Relaxed structures from a DFT study of the Ga vacancy at the As core of the 30° Shockley partial in GaAs (F-43m)

They can include metastable forms and reference structures, such as a clean host or a free molecule. Learned potentials proposed many of the starting structures, and made any amorphous part.

The defect in the dipole's cell (As288Ga287, net moment 1 μB), relaxed in r2SCAN:
575
Lattice="21.4436 -19.6645 0.9696 20.3312 19.6645 -0.8532 0 0 16.0337" pbc="T T T"
As 12.497 9.412 -0.378
Ga 28.71 10.201 -0.276
As 17.164 6.113 -0.207
As 24.137 6.113 -0.158
Ga 19.49 6.925 -0.166
Ga 26.444 6.924 -0.205
As 19.481 9.385 -0.172
As 26.415 9.373 -0.204
Ga 14.83 10.217 -0.247
Ga 21.8 10.201 -0.16
As 14.861 12.681 -0.214
As 21.814 12.66 -0.12
Ga 17.194 13.49 -0.137
Ga 24.127 13.479 -0.141
As 24.165 15.937 -0.06
As 17.265 15.947 -0.047
Ga 19.599 16.779 -0.017
As 12.601 -0.558 0.137
Ga 26.854 -2.858 0.227
Ga 12.933 -2.981 0.34
As 31.645 -3.58 0.388
Ga 10.715 -6.365 0.502
Ga 31.625 -6.063 0.486
As 10.727 -3.975 0.544
As 8.376 -7.035 0.619
Ga 6.136 -2.895 0.747
As 6.256 -0.421 0.847
Ga 34.004 -2.806 0.856
Ga 3.982 0.446 0.947
As 41.245 -0.421 1.101
Ga 38.951 0.414 1.163
As 4.249 2.887 1.2
As 34.171 -0.365 1.283
Ga 6.613 3.683 1.265
As 6.652 6.143 1.359
Ga 34.492 3.744 1.509
As 34.528 6.185 1.544
Ga 9.001 6.918 1.528
Ga 11.332 10.256 1.601
As 11.402 2.774 1.657
As 32.192 2.991 1.676
As 13.674 6.119 1.696
Ga 29.902 6.984 1.678
As 29.885 9.421 1.706
Ga 13.704 3.653 1.769
Ga 27.669 3.671 1.846
As 20.657 6.11 1.848
As 27.613 6.126 1.79
Ga 15.999 6.935 1.786
Ga 22.973 6.922 1.846
As 15.997 9.397 1.771
As 22.95 9.376 1.841
Ga 18.322 10.209 1.829
Ga 25.26 10.186 1.81
As 25.255 12.637 1.848
As 30.041 -0.407 1.947
As 18.382 2.847 1.875
As 25.368 2.851 1.9
Ga 20.707 3.654 1.899
As 18.346 12.669 1.87
Ga 20.667 13.487 1.894
As 9.57 -0.689 1.994
As 16.1 -0.425 1.998
As 23.196 -0.423 2.027
Ga 18.457 0.397 1.995
Ga 25.5 0.399 1.996
As 20.727 15.946 1.981
Ga 23.046 16.778 1.969
As 18.742 -16.786 2.211
Ga 21.056 -15.957 2.176
As 21.029 -3.685 2.178
Ga 16.371 -2.867 2.198
Ga 23.342 -2.873 2.179
Ga 11.734 0.374 2.209
As 21.114 -13.501 2.252
Ga 16.5 -12.671 2.317
Ga 23.436 -12.684 2.258
As 16.501 -10.22 2.342
As 23.454 -10.227 2.286
Ga 18.81 -9.406 2.293
Ga 25.779 -9.414 2.325
As 18.784 -6.954 2.273
As 25.767 -6.956 2.298
Ga 21.095 -6.138 2.252
As 14.099 -3.731 2.345
As 28.049 -3.676 2.274
Ga 30.371 -2.819 2.314
Ga 14.145 -6.182 2.371
Ga 28.093 -6.133 2.368
Ga 32.171 0.65 2.377
As 30.456 -10.262 2.466
Ga 11.875 -9.467 2.486
As 11.858 -7.032 2.527
As 32.797 -6.929 2.525
Ga 9.561 -3.086 2.498
Ga 7.225 -6.225 2.64
Ga 35.14 -6.148 2.749
As 7.243 -3.784 2.708
As 35.198 -3.688 2.838
Ga 7.49 0.399 2.826
Ga 37.557 -2.888 2.935
As 2.888 -0.421 2.963
Ga 0.59 0.421 3.027
As 37.802 -0.434 3.149
Ga 35.516 0.367 3.249
As 7.799 2.824 3.268
As 35.623 2.856 3.464
Ga 10.177 3.583 3.588
As 10.164 6.071 3.576
Ga 33.379 6.977 3.572
As 12.495 9.408 3.634
Ga 31.081 3.839 3.691
As 31.048 6.253 3.686
Ga 12.491 6.929 3.677
Ga 28.732 10.209 3.732
As 14.909 2.85 3.817
As 28.835 2.858 3.838
As 17.178 6.123 3.808
As 24.146 6.116 3.848
Ga 19.498 6.933 3.847
Ga 26.454 6.937 3.8
As 19.485 9.39 3.836
As 26.426 9.388 3.803
Ga 14.826 10.22 3.763
Ga 21.802 10.205 3.85
As 14.852 12.685 3.797
As 21.892 2.849 3.913
Ga 17.23 3.667 3.875
Ga 24.2 3.662 3.897
As 21.816 12.663 3.888
Ga 17.185 13.49 3.877
Ga 24.13 13.481 3.869
As 24.184 15.941 3.948
As 19.696 -0.418 4.004
As 26.617 -0.422 4.042
Ga 22.009 0.398 4.004
Ga 28.905 0.379 3.971
As 17.247 15.947 3.973
Ga 19.577 16.778 3.998
Ga 15.048 0.406 4.069
As 22.201 -16.782 4.172
Ga 17.585 -15.963 4.233
Ga 24.532 -15.954 4.183
As 17.555 -3.686 4.202
As 24.523 -3.69 4.207
Ga 19.856 -2.866 4.168
Ga 26.841 -2.865 4.241
As 17.643 -13.504 4.304
As 24.596 -13.498 4.263
Ga 19.955 -12.683 4.265
Ga 26.93 -12.685 4.323
As 19.966 -10.226 4.293
As 26.956 -10.222 4.342
Ga 22.283 -9.41 4.286
As 22.263 -6.955 4.265
Ga 17.621 -6.141 4.276
Ga 24.583 -6.144 4.286
Ga 12.938 -2.899 4.342
As 12.754 -0.449 4.277
Ga 15.349 -9.422 4.364
Ga 29.292 -9.408 4.445
As 15.323 -6.974 4.359
As 29.301 -6.931 4.396
As 31.662 -3.578 4.392
As 13.051 -10.255 4.458
Ga 10.679 -6.177 4.527
Ga 31.632 -6.062 4.49
As 8.383 -7.009 4.627
As 10.65 -3.71 4.572
Ga 6.172 -2.913 4.755
Ga 34.046 -2.843 4.849
As 6.402 -0.448 4.87
Ga 32.255 0.645 4.863
Ga 4.093 0.418 4.96
As 41.184 -0.421 5.126
Ga 38.89 0.416 5.201
As 4.257 2.876 5.206
As 34.385 -0.429 5.279
Ga 6.607 3.68 5.264
As 6.651 6.143 5.36
Ga 34.513 3.747 5.49
Ga 8.993 6.932 5.543
As 32.228 2.971 5.641
As 34.537 6.187 5.556
Ga 11.33 10.261 5.61
As 11.379 2.787 5.703
As 13.671 6.115 5.714
Ga 29.899 6.996 5.716
As 29.888 9.432 5.727
Ga 13.716 3.647 5.794
Ga 27.66 3.678 5.824
As 27.61 6.133 5.799
Ga 16.001 6.935 5.798
As 15.996 9.397 5.778
As 22.958 9.384 5.849
Ga 18.323 10.207 5.838
Ga 25.267 10.193 5.819
As 30.234 -0.35 5.941
As 18.427 2.857 5.894
As 25.361 2.853 5.908
Ga 20.735 3.67 5.912
As 20.674 6.122 5.857
Ga 22.986 6.932 5.853
As 25.26 12.643 5.861
As 18.346 12.666 5.876
Ga 20.666 13.486 5.9
As 16.305 -0.424 6.031
As 23.162 -0.422 6.043
Ga 18.587 0.407 6.019
Ga 25.459 0.399 6.027
As 20.726 15.943 5.982
Ga 23.042 16.781 5.968
As 18.727 -16.785 6.222
Ga 21.044 -15.955 6.187
As 21.025 -3.683 6.189
Ga 16.407 -2.875 6.208
Ga 23.337 -2.871 6.189
As 21.109 -13.499 6.261
Ga 16.507 -12.669 6.327
Ga 23.43 -12.676 6.267
As 23.453 -10.219 6.292
Ga 18.812 -9.404 6.304
Ga 25.78 -9.404 6.334
As 18.782 -6.95 6.285
As 25.774 -6.944 6.304
Ga 21.093 -6.137 6.262
As 14.121 -3.718 6.318
As 28.071 -3.655 6.277
Ga 30.398 -2.782 6.311
Ga 11.625 0.396 6.314
As 16.504 -10.219 6.361
Ga 14.163 -6.169 6.369
Ga 28.103 -6.117 6.371
As 30.453 -10.253 6.476
Ga 11.878 -9.459 6.464
As 11.871 -7.022 6.474
As 32.794 -6.925 6.535
Ga 7.232 -6.218 6.655
As 7.233 -3.778 6.746
Ga 9.532 -3.014 6.676
Ga 35.135 -6.144 6.768
As 35.185 -3.684 6.875
As 2.881 -0.417 6.936
Ga 37.54 -2.876 6.958
Ga 0.595 0.423 7.004
Ga 7.366 0.438 6.981
As 37.729 -0.416 7.205
As 9.528 -0.616 7.285
Ga 35.427 0.441 7.337
As 7.768 2.861 7.289
As 35.608 2.899 7.485
Ga 10.166 3.606 7.637
As 10.155 6.091 7.587
Ga 33.372 6.988 7.58
As 12.496 9.417 7.64
Ga 31.082 3.723 7.677
As 31.068 6.176 7.685
Ga 12.488 6.94 7.69
Ga 28.724 10.222 7.743
As 14.942 2.857 7.826
As 28.806 2.884 7.837
As 17.191 6.136 7.817
Ga 26.453 6.935 7.812
As 19.49 9.398 7.846
As 26.427 9.386 7.813
Ga 14.83 10.22 7.772
As 14.862 12.683 7.804
Ga 28.985 0.438 7.905
As 21.904 2.853 7.931
Ga 17.251 3.683 7.878
Ga 24.207 3.67 7.91
As 24.146 6.122 7.86
Ga 19.51 6.943 7.855
Ga 21.806 10.208 7.858
As 21.813 12.664 7.898
Ga 17.195 13.491 7.883
Ga 24.123 13.479 7.878
As 26.68 -0.408 8.019
Ga 15.211 0.415 8.037
Ga 22.017 0.4 8.044
As 17.266 15.948 7.973
As 24.153 15.934 7.956
Ga 19.6 16.781 8.007
As 19.722 -0.414 8.059
As 22.201 -16.78 8.174
Ga 17.587 -15.96 8.25
Ga 24.53 -15.951 8.183
As 17.56 -3.686 8.225
As 24.53 -3.68 8.213
Ga 19.86 -2.865 8.185
Ga 26.851 -2.856 8.242
As 12.971 -0.443 8.182
As 17.645 -13.502 8.317
As 24.593 -13.495 8.265
Ga 19.957 -12.681 8.277
Ga 26.927 -12.688 8.327
As 19.971 -10.224 8.302
As 26.954 -10.222 8.348
Ga 22.287 -9.406 8.296
As 22.268 -6.95 8.273
Ga 17.618 -6.139 8.293
Ga 24.588 -6.136 8.293
Ga 12.995 -2.902 8.336
Ga 15.337 -9.41 8.376
Ga 29.285 -9.397 8.449
As 15.312 -6.957 8.376
As 29.294 -6.923 8.404
As 31.645 -3.576 8.403
As 13.03 -10.226 8.469
Ga 10.735 -6.299 8.518
Ga 31.625 -6.059 8.499
As 10.767 -3.89 8.545
As 8.398 -7.009 8.633
Ga 6.116 -2.893 8.765
Ga 34.005 -2.805 8.871
As 6.167 -0.421 8.916
Ga 3.93 0.449 8.999
As 41.248 -0.421 9.133
Ga 38.954 0.412 9.187
As 4.233 2.893 9.218
As 34.173 -0.364 9.299
Ga 6.597 3.694 9.288
As 6.642 6.156 9.374
Ga 34.493 3.743 9.526
Ga 8.984 6.957 9.547
As 34.531 6.184 9.562
Ga 11.33 10.269 9.616
As 11.418 2.812 9.693
As 32.192 2.992 9.692
As 13.686 6.139 9.715
Ga 29.906 6.996 9.696
As 29.893 9.437 9.725
As 9.632 -0.601 9.808
Ga 13.728 3.675 9.791
As 27.618 6.135 9.809
Ga 16.01 6.95 9.804
As 16.004 9.41 9.789
Ga 18.329 10.218 9.848
Ga 25.273 10.204 9.826
As 18.424 2.862 9.907
As 25.372 2.856 9.92
Ga 20.733 3.673 9.922
Ga 27.671 3.678 9.865
As 20.676 6.127 9.867
Ga 22.987 6.938 9.864
As 22.963 9.391 9.858
As 18.351 12.676 9.889
As 25.273 12.656 9.862
Ga 20.672 13.493 9.914
As 30.037 -0.404 9.964
Ga 25.503 0.402 10.018
As 20.735 15.95 10.004
Ga 23.057 16.782 9.993
As 16.282 -0.409 10.089
As 23.201 -0.418 10.055
Ga 18.565 0.413 10.06
As 18.74 -16.787 10.23
Ga 21.052 -15.956 10.195
As 21.033 -3.682 10.202
Ga 16.399 -2.859 10.225
Ga 23.345 -2.869 10.2
Ga 11.84 0.398 10.175
As 21.114 -13.5 10.271
Ga 16.502 -12.67 10.336
Ga 23.435 -12.682 10.278
As 23.453 -10.224 10.303
Ga 18.813 -9.404 10.311
Ga 25.778 -9.41 10.342
As 18.787 -6.951 10.295
As 25.766 -6.952 10.314
Ga 21.098 -6.136 10.271
As 28.047 -3.673 10.29
Ga 30.37 -2.817 10.329
As 16.505 -10.219 10.364
Ga 14.153 -6.135 10.392
Ga 28.092 -6.13 10.384
As 14.11 -3.679 10.361
Ga 32.17 0.65 10.391
As 30.448 -10.234 10.479
Ga 11.877 -9.433 10.503
As 11.864 -6.987 10.545
As 32.796 -6.92 10.539
Ga 9.574 -2.98 10.477
Ga 7.245 -6.195 10.652
As 7.272 -3.752 10.71
Ga 35.14 -6.144 10.765
Ga 7.553 0.439 10.783
As 35.199 -3.685 10.856
Ga 37.557 -2.887 10.954
As 2.885 -0.419 11.021
Ga 0.589 0.423 11.071
As 37.802 -0.433 11.17
Ga 35.516 0.367 11.267
As 7.838 2.861 11.258
As 35.623 2.855 11.482
As 10.161 6.118 11.568
Ga 33.38 6.985 11.585
As 12.498 9.429 11.645
Ga 10.232 3.638 11.664
Ga 31.082 3.841 11.707
As 31.05 6.257 11.702
Ga 12.487 6.954 11.688
Ga 28.74 10.233 11.749
As 14.911 2.857 11.829
As 17.185 6.132 11.823
Ga 26.46 6.949 11.819
As 26.435 9.403 11.82
Ga 14.83 10.229 11.78
As 14.855 12.694 11.815
As 21.901 2.853 11.938
As 28.836 2.86 11.856
Ga 17.221 3.674 11.883
Ga 24.205 3.669 11.919
As 24.153 6.125 11.867
Ga 19.504 6.942 11.862
As 19.493 9.399 11.854
Ga 21.811 10.215 11.866
As 21.832 12.674 11.906
Ga 17.188 13.493 11.895
Ga 24.149 13.496 11.885
Ga 14.963 0.386 12.014
Ga 28.904 0.38 11.99
As 17.25 15.95 11.992
As 24.224 15.958 11.965
Ga 19.581 16.778 12.018
As 19.731 -0.416 12.072
As 26.617 -0.421 12.064
Ga 22.03 0.401 12.051
As 22.199 -16.779 12.192
Ga 24.528 -15.951 12.2
As 17.558 -3.684 12.236
As 24.524 -3.689 12.228
Ga 19.858 -2.867 12.196
Ga 17.586 -15.963 12.251
As 17.645 -13.504 12.322
As 24.595 -13.495 12.284
Ga 19.956 -12.682 12.284
Ga 26.93 -12.681 12.343
As 19.968 -10.225 12.312
Ga 22.285 -9.409 12.305
As 22.264 -6.954 12.284
Ga 17.624 -6.135 12.3
Ga 24.584 -6.143 12.305
Ga 26.842 -2.865 12.261
Ga 12.948 -2.726 12.331
As 26.955 -10.218 12.36
Ga 15.348 -9.408 12.379
As 15.322 -6.958 12.374
As 29.299 -6.924 12.415
As 31.661 -3.576 12.408
As 12.66 -0.283 12.378
As 13.051 -10.244 12.468
Ga 29.289 -9.399 12.465
Ga 10.681 -6.101 12.536
Ga 31.631 -6.06 12.508
As 8.399 -6.979 12.641
As 10.67 -3.615 12.57
Ga 6.223 -2.885 12.768
Ga 34.044 -2.842 12.865
As 6.538 -0.426 12.884
Ga 32.253 0.645 12.878
Ga 4.171 0.42 12.988
As 41.177 -0.421 13.155
Ga 38.884 0.417 13.225
As 4.274 2.88 13.214
As 34.382 -0.429 13.295
Ga 6.624 3.676 13.253
As 6.663 6.142 13.374
Ga 34.513 3.749 13.505
As 11.343 2.594 13.606
As 34.537 6.189 13.569
Ga 9.007 6.935 13.556
Ga 11.331 10.264 13.627
As 32.229 2.97 13.656
Ga 13.576 3.629 13.741
As 13.657 6.11 13.711
Ga 29.899 6.998 13.732
As 29.887 9.435 13.742
Ga 27.661 3.679 13.842
As 27.611 6.134 13.816
Ga 15.985 6.927 13.805
As 15.994 9.394 13.793
Ga 25.276 10.208 13.836
As 18.405 2.854 13.906
As 25.363 2.852 13.928
Ga 20.721 3.665 13.929
As 20.67 6.121 13.873
Ga 22.984 6.935 13.869
As 22.964 9.392 13.866
Ga 18.321 10.206 13.853
As 18.35 12.666 13.892
As 25.283 12.666 13.877
Ga 20.672 13.487 13.916
As 16.219 -0.426 14.019
As 30.236 -0.351 13.958
Ga 18.524 0.404 14.045
As 20.74 15.945 13.997
Ga 23.061 16.781 13.98
As 23.172 -0.424 14.08
Ga 25.465 0.399 14.055
As 18.728 -16.784 14.242
Ga 21.046 -15.954 14.206
As 21.027 -3.687 14.213
Ga 16.369 -2.872 14.229
Ga 23.338 -2.874 14.212
As 21.11 -13.498 14.28
Ga 16.506 -12.667 14.341
Ga 23.432 -12.676 14.286
As 23.455 -10.219 14.312
Ga 18.812 -9.403 14.322
As 18.782 -6.951 14.307
As 25.776 -6.945 14.324
Ga 21.093 -6.139 14.283
As 14.076 -3.691 14.315
As 28.072 -3.656 14.296
Ga 30.399 -2.784 14.33
As 16.504 -10.217 14.373
Ga 25.782 -9.405 14.354
Ga 14.149 -6.142 14.376
Ga 28.104 -6.118 14.393
As 30.455 -10.249 14.494
Ga 11.875 -9.449 14.47
As 11.861 -7.01 14.475
As 32.793 -6.923 14.553
Ga 7.261 -6.178 14.672
Ga 9.611 -2.919 14.721
Ga 35.135 -6.143 14.786
As 7.294 -3.723 14.771
As 35.183 -3.682 14.891
As 2.911 -0.416 14.938
Ga 37.537 -2.875 14.974
Ga 0.613 0.426 15.016
Ga 7.558 0.472 14.992
As 37.72 -0.415 15.222
As 7.801 2.89 15.288
Ga 35.42 0.443 15.354
As 9.887 -0.556 15.541
As 35.606 2.901 15.502
Ga 10.225 3.561 15.517
As 10.172 6.063 15.591
Ga 33.371 6.987 15.591
Ga 31.083 3.722 15.693
As 31.067 6.174 15.7
Ga 12.487 6.934 15.692
As 14.847 2.861 15.789
Ga 14.955 0.42 15.92
Ga 28.99 0.437 15.924
As 21.89 2.846 15.945
As 28.808 2.882 15.853
Ga 17.192 3.651 15.878
Ga 24.198 3.662 15.926
As 26.688 -0.411 16.04
As 19.681 -0.422 16.07
Ga 21.991 0.395 16.063
As 22.212 -16.779 16.19
Ga 24.545 -15.955 16.196
As 17.541 -3.687 16.238
As 24.534 -3.684 16.232
Ga 19.844 -2.872 16.2
Ga 17.586 -15.958 16.266
As 17.643 -13.501 16.332
As 24.6 -13.499 16.282
Ga 19.955 -12.681 16.294
Ga 26.938 -12.697 16.341
As 19.971 -10.225 16.32
Ga 22.287 -9.408 16.314
As 22.269 -6.953 16.291
Ga 17.608 -6.14 16.309
Ga 24.59 -6.139 16.311
As 26.958 -10.229 16.367
Ga 15.334 -9.411 16.385
As 15.302 -6.959 16.378
As 29.296 -6.931 16.425
As 13.027 -10.229 16.475
Ga 29.29 -9.407 16.473
